Relaxed structures: Fm-3m Al(111) on P6/mmm ThIr5(10-10)

13 cells of Al(111) on 4 of ThIr5(10-10), with [13-4] along [1-216]; the film is strained by +4.2% and −1.3% in the plane and −0.8% along its normal. The learned potential PET-MAD placed the film on the substrate, for up to three pairs of terminations. DFT then relaxed up to 6 Å on each side of the interface, with the rest of the substrate held and the rest of the film rigid, and the same atoms of each slab alone.

The interface (Al78Ir60Th12), relaxed in r2SCAN+rVV10:
150
Lattice="8.6655 5.281 0 -8.6655 5.281 0 0 0 38.4" pbc="T T F"
Ir -6.502 5.432 6.635
Ir -2.169 5.432 6.635
Ir 2.164 5.432 6.635
Ir 6.496 5.432 6.635
Th -0.038 2.402 6.886
Th -4.371 7.683 6.886
Th -0.038 7.683 6.886
Th 4.295 7.683 6.886
Ir -4.336 5.081 8.055
Ir -0.003 5.081 8.055
Ir 4.33 5.081 8.055
Ir -0.003 10.362 8.055
Ir -2.175 3.677 8.66
Ir 2.158 3.677 8.66
Ir -2.175 8.958 8.66
Ir 2.158 8.958 8.66
Ir -6.508 6.298 9.095
Ir -2.176 6.298 9.095
Ir 2.157 6.298 9.095
Ir 6.49 6.298 9.095
Ir -0.003 2.53 9.721
Ir -4.336 7.811 9.721
Ir -0.003 7.811 9.721
Ir 4.33 7.811 9.721
Ir -2.174 2.683 11.146
Ir 2.159 2.683 11.146
Ir -2.174 7.964 11.146
Ir 2.159 7.964 11.146
Th -4.39 5.22 11.234
Th -0.057 5.22 11.234
Th 4.276 5.22 11.234
Th -0.057 10.501 11.234
Ir -4.333 2.64 12.685
Ir 0 2.641 12.685
Ir 4.333 2.64 12.685
Ir 0 7.922 12.685
Ir -2.166 1.32 13.448
Ir 2.166 1.32 13.448
Ir -6.499 3.961 13.448
Ir -2.166 3.961 13.448
Ir 2.166 3.961 13.448
Ir 6.499 3.961 13.448
Ir -2.166 6.601 13.448
Ir 2.166 6.601 13.448
Ir 4.312 5.218 14.124
Ir -4.304 5.308 14.331
Ir 0.058 5.288 14.285
Ir -0.069 10.501 14.348
Th -0.005 2.616 15.641
Ir -6.513 5.298 15.639
Th 4.342 7.864 15.61
Th 4.396 2.689 15.7
Ir -2.078 5.256 15.732
Ir 6.264 5.33 15.832
Th 0.011 7.812 15.812
Ir 2.315 5.409 15.854
Ir -0.179 10.451 17.053
Ir -4.298 5.198 17.167
Ir 0.145 5.002 17.308
Ir 4.367 5.634 17.681
Ir 2.096 9.15 17.748
Ir 2.118 1.308 17.783
Ir -2.125 3.786 17.942
Ir 2.522 3.878 17.984
Ir -1.902 6.5 18.035
Ir 6.273 3.876 18.079
Ir 1.958 6.557 18.439
Ir -1.977 1.242 18.649
Ir -4.443 2.791 18.744
Ir -4.27 7.329 18.823
Ir 0.261 2.874 18.872
Ir -0.102 8.395 19.089
Al -8.069 5.489 19.329
Al -3.787 5.102 19.687
Al 4.42 4.172 19.88
Al -1.044 4.883 19.9
Al 1.597 4.501 20.204
Al 2.336 8.908 20.246
Al 2.429 1.882 20.33
Al -2.2 7.472 20.342
Al 6.998 4.79 20.427
Al 3.507 6.472 20.466
Al -2.905 2.759 20.564
Al 0.696 6.849 20.684
Al -0.536 1.953 20.882
Al -6.94 5.134 22.454
Al 5.704 3.759 22.629
Al -4.298 4.25 22.626
Al 3.094 4.584 22.562
Al -2.243 6.169 22.683
Al 1.158 2.616 22.818
Al -1.614 3.415 22.803
Al 0.403 5.335 22.788
Al 5.045 6.619 22.785
Al -4.882 7.032 22.755
Al 2.365 7.514 22.773
Al -0.295 8.277 22.767
Al 7.714 5.709 22.906
Al 0.627 0.943 25.061
Al -2.04 1.756 25.061
Al 2.627 2.975 25.061
Al -0.04 3.787 25.061
Al -2.706 4.6 25.061
Al 4.626 5.006 25.061
Al -5.372 5.412 25.061
Al 1.96 5.818 25.061
Al -0.706 6.631 25.061
Al -3.373 7.443 25.061
Al 3.96 7.849 25.061
Al 1.293 8.662 25.061
Al -1.373 9.474 25.061
Al 2.182 1.35 27.339
Al -0.484 2.162 27.339
Al -3.151 2.975 27.339
Al 4.182 3.381 27.339
Al -5.817 3.787 27.339
Al 1.516 4.193 27.339
Al -1.151 5.006 27.339
Al 6.182 5.412 27.339
Al -3.817 5.818 27.339
Al 3.515 6.224 27.339
Al 0.849 7.037 27.339
Al -1.817 7.849 27.339
Al 0.182 9.881 27.339
Al -0.899 0.559 29.609
Al 1.101 2.59 29.609
Al -1.565 3.403 29.609
Al 5.767 3.809 29.609
Al -4.232 4.215 29.609
Al 3.101 4.621 29.609
Al -6.898 5.028 29.609
Al 0.434 5.434 29.609
Al -2.232 6.246 29.609
Al 5.1 6.653 29.609
Al -4.898 7.059 29.609
Al 2.434 7.465 29.609
Al -0.232 8.278 29.609
Al 0.672 0.976 31.909
Al -1.994 1.789 31.909
Al 2.672 3.007 31.909
Al 0.005 3.82 31.909
Al -2.661 4.632 31.909
Al 4.672 5.039 31.909
Al -5.327 5.445 31.909
Al 2.005 5.851 31.909
Al -0.661 6.663 31.909
Al -3.327 7.476 31.909
Al 4.005 7.882 31.909
Al 1.339 8.695 31.909
Al -1.328 9.507 31.909

The strained slab of Fm-3m Al(111) alone (Al78), relaxed in r2SCAN+rVV10:
78
Lattice="8.6655 5.281 0 -8.6655 5.281 0 0 0 25.6" pbc="T T F"
Al -0.446 2.111 7.035
Al -3.113 2.924 7.035
Al 4.22 3.33 7.035
Al -5.779 3.736 7.035
Al 1.553 4.143 7.035
Al -1.113 4.955 7.035
Al 6.219 5.361 7.035
Al -3.779 5.768 7.035
Al 3.553 6.174 7.035
Al -6.446 6.58 7.035
Al 0.887 6.986 7.035
Al -1.78 7.799 7.035
Al 0.22 9.83 7.035
Al 1.13 2.549 9.379
Al -1.537 3.361 9.379
Al 5.796 3.768 9.379
Al -4.203 4.174 9.379
Al 3.129 4.58 9.379
Al -6.869 4.986 9.379
Al 0.463 5.392 9.379
Al 7.795 5.799 9.379
Al -2.203 6.205 9.379
Al 5.129 6.611 9.379
Al -4.87 7.017 9.379
Al 2.463 7.424 9.379
Al -0.204 8.236 9.379
Al 0.711 0.955 11.661
Al -1.956 1.768 11.661
Al 2.711 2.986 11.661
Al 0.044 3.799 11.661
Al -2.622 4.611 11.661
Al 4.71 5.018 11.661
Al -5.288 5.424 11.661
Al 2.044 5.83 11.661
Al -0.622 6.642 11.661
Al -3.289 7.455 11.661
Al 4.044 7.861 11.661
Al 1.377 8.674 11.661
Al -1.289 9.486 11.661
Al -0.4 2.174 13.938
Al -3.066 2.986 13.938
Al 4.266 3.393 13.938
Al -5.733 3.799 13.938
Al 1.6 4.205 13.938
Al -1.067 5.018 13.938
Al 6.266 5.424 13.938
Al -3.733 5.83 13.938
Al 3.599 6.236 13.938
Al -6.399 6.642 13.938
Al 0.933 7.049 13.938
Al -1.733 7.861 13.938
Al 0.266 9.892 13.938
Al -0.815 0.571 16.209
Al 1.185 2.602 16.209
Al -1.481 3.414 16.209
Al 5.851 3.821 16.209
Al -4.147 4.227 16.209
Al 3.185 4.633 16.209
Al -6.814 5.039 16.209
Al 0.519 5.446 16.209
Al -2.148 6.258 16.209
Al 5.185 6.664 16.209
Al -4.814 7.071 16.209
Al 2.518 7.477 16.209
Al -0.148 8.289 16.209
Al 0.756 0.988 18.509
Al -1.91 1.8 18.509
Al 2.756 3.019 18.509
Al 0.09 3.832 18.509
Al -2.577 4.644 18.509
Al 4.756 5.05 18.509
Al -5.243 5.457 18.509
Al 2.089 5.863 18.509
Al -0.577 6.675 18.509
Al -3.243 7.488 18.509
Al 4.089 7.894 18.509
Al 1.423 8.706 18.509
Al -1.244 9.519 18.509

The interface (Al78Ir60Th12), relaxed in r2SCAN+rVV10:
150
Lattice="8.6655 5.281 0 -8.6655 5.281 0 0 0 40.32" pbc="T T F"
Ir -4.333 5.269 7.433
Ir 0 5.269 7.433
Ir 4.333 5.269 7.433
Ir 0 10.55 7.433
Ir -6.498 4.019 7.913
Ir -2.165 4.019 7.913
Ir 2.167 4.019 7.913
Ir 6.5 4.019 7.913
Ir -6.498 6.525 7.915
Ir -2.165 6.525 7.915
Ir 2.167 6.525 7.915
Ir 6.5 6.525 7.915
Ir 0 2.629 8.081
Ir -4.333 7.91 8.081
Ir 0 7.91 8.081
Ir 4.333 7.91 8.081
Ir -2.166 2.639 10.065
Ir 2.167 2.639 10.065
Ir -2.166 7.92 10.065
Ir 2.167 7.92 10.065
Th -4.352 5.274 10.232
Th -0.019 5.274 10.232
Th 4.313 5.274 10.232
Th 8.646 5.274 10.232
Ir 0.002 2.637 11.581
Ir -4.33 7.918 11.581
Ir 0.002 7.918 11.581
Ir 4.335 7.918 11.581
Ir -2.166 1.32 12.376
Ir 2.166 1.32 12.376
Ir -6.499 3.961 12.376
Ir -2.166 3.961 12.376
Ir 2.166 3.961 12.376
Ir 6.499 3.961 12.376
Ir -2.166 6.601 12.376
Ir 2.166 6.601 12.376
Ir 0 0 13.139
Ir -4.333 5.281 13.139
Ir 0 5.281 13.139
Ir 4.333 5.281 13.139
Th -4.338 2.649 14.61
Th -0.009 2.663 14.601
Th -0.011 7.922 14.636
Ir -6.475 5.258 14.699
Ir -2.156 5.342 14.718
Ir 2.125 5.293 14.696
Ir 6.508 5.251 14.701
Th -4.331 7.902 14.652
Ir 4.332 5.263 16.037
Ir -4.338 5.261 16.139
Ir 0.009 10.555 16.076
Ir 0.009 5.322 16.182
Ir -2.178 1.338 16.971
Ir 2.203 1.346 16.972
Ir 2.2 3.935 16.989
Ir -2.145 3.971 16.97
Ir -2.189 6.647 16.974
Ir 2.156 6.638 16.972
Ir -2.153 9.237 17.041
Ir 2.118 9.215 17.025
Ir -0.006 2.621 17.684
Ir -4.305 2.671 17.709
Ir -0.039 7.842 17.976
Ir -4.282 7.9 17.988
Th 4.211 5.352 18.817
Th 0.028 0.083 18.878
Th -4.401 5.2 18.948
Th -0.007 5.071 19.008
Ir 2.055 2.603 19.415
Ir -2.164 2.726 19.427
Ir 2.353 7.825 19.491
Ir -2.18 8.654 19.823
Al 0.099 7.753 20.456
Al 4.194 2.708 20.61
Al 4.553 7.754 20.916
Al -0.946 1.939 21.433
Al -2.147 4.297 21.365
Al 1.722 1.175 21.452
Al 1.636 3.793 21.491
Al 2.348 6.309 21.484
Al 5.58 5.053 21.575
Al -2.171 7 21.591
Al 2.196 9.145 21.557
Al -0.528 9.832 21.82
Al -4.42 5.611 21.998
Al -0.074 5.575 22.676
Al 4.418 6.494 23.7
Al 0.497 2.481 23.79
Al -2.151 3.163 23.867
Al 5.092 3.608 23.882
Al -4.853 3.908 23.942
Al 2.428 4.53 23.92
Al -7.515 4.89 23.941
Al 7.067 5.678 23.915
Al -5.553 6.962 23.947
Al 1.742 7.302 23.929
Al -0.887 8.052 23.914
Al -2.698 5.927 23.973
Al 0.034 0.792 26.196
Al -2.632 1.604 26.196
Al 2.034 2.823 26.196
Al -0.632 3.635 26.196
Al -3.299 4.448 26.196
Al 4.034 4.854 26.196
Al -5.965 5.26 26.196
Al 1.367 5.667 26.196
Al -1.299 6.479 26.196
Al -3.965 7.291 26.196
Al 3.367 7.698 26.196
Al 0.701 8.51 26.196
Al -1.965 9.323 26.196
Al 1.59 1.198 28.473
Al -1.077 2.01 28.473
Al -3.743 2.823 28.473
Al 3.59 3.229 28.473
Al 0.923 4.042 28.473
Al -1.743 4.854 28.473
Al 5.589 5.26 28.473
Al -4.409 5.667 28.473
Al 2.923 6.073 28.473
Al 0.257 6.885 28.473
Al -2.41 7.698 28.473
Al 2.256 8.916 28.473
Al -0.41 9.729 28.473
Al 0.509 2.438 30.744
Al -2.158 3.251 30.744
Al 5.175 3.657 30.744
Al -4.824 4.063 30.744
Al 2.508 4.47 30.744
Al -7.49 4.876 30.744
Al -0.158 5.282 30.744
Al 7.174 5.688 30.744
Al -2.824 6.095 30.744
Al 4.508 6.501 30.744
Al -5.491 6.907 30.744
Al 1.842 7.313 30.744
Al -0.824 8.126 30.744
Al 0.08 0.825 33.043
Al -2.587 1.637 33.043
Al 2.08 2.856 33.043
Al -0.587 3.668 33.043
Al -3.253 4.481 33.043
Al 4.079 4.887 33.043
Al -5.92 5.293 33.043
Al 1.413 5.699 33.043
Al -1.253 6.512 33.043
Al -3.92 7.324 33.043
Al 3.413 7.731 33.043
Al 0.746 8.543 33.043
Al -1.92 9.355 33.043
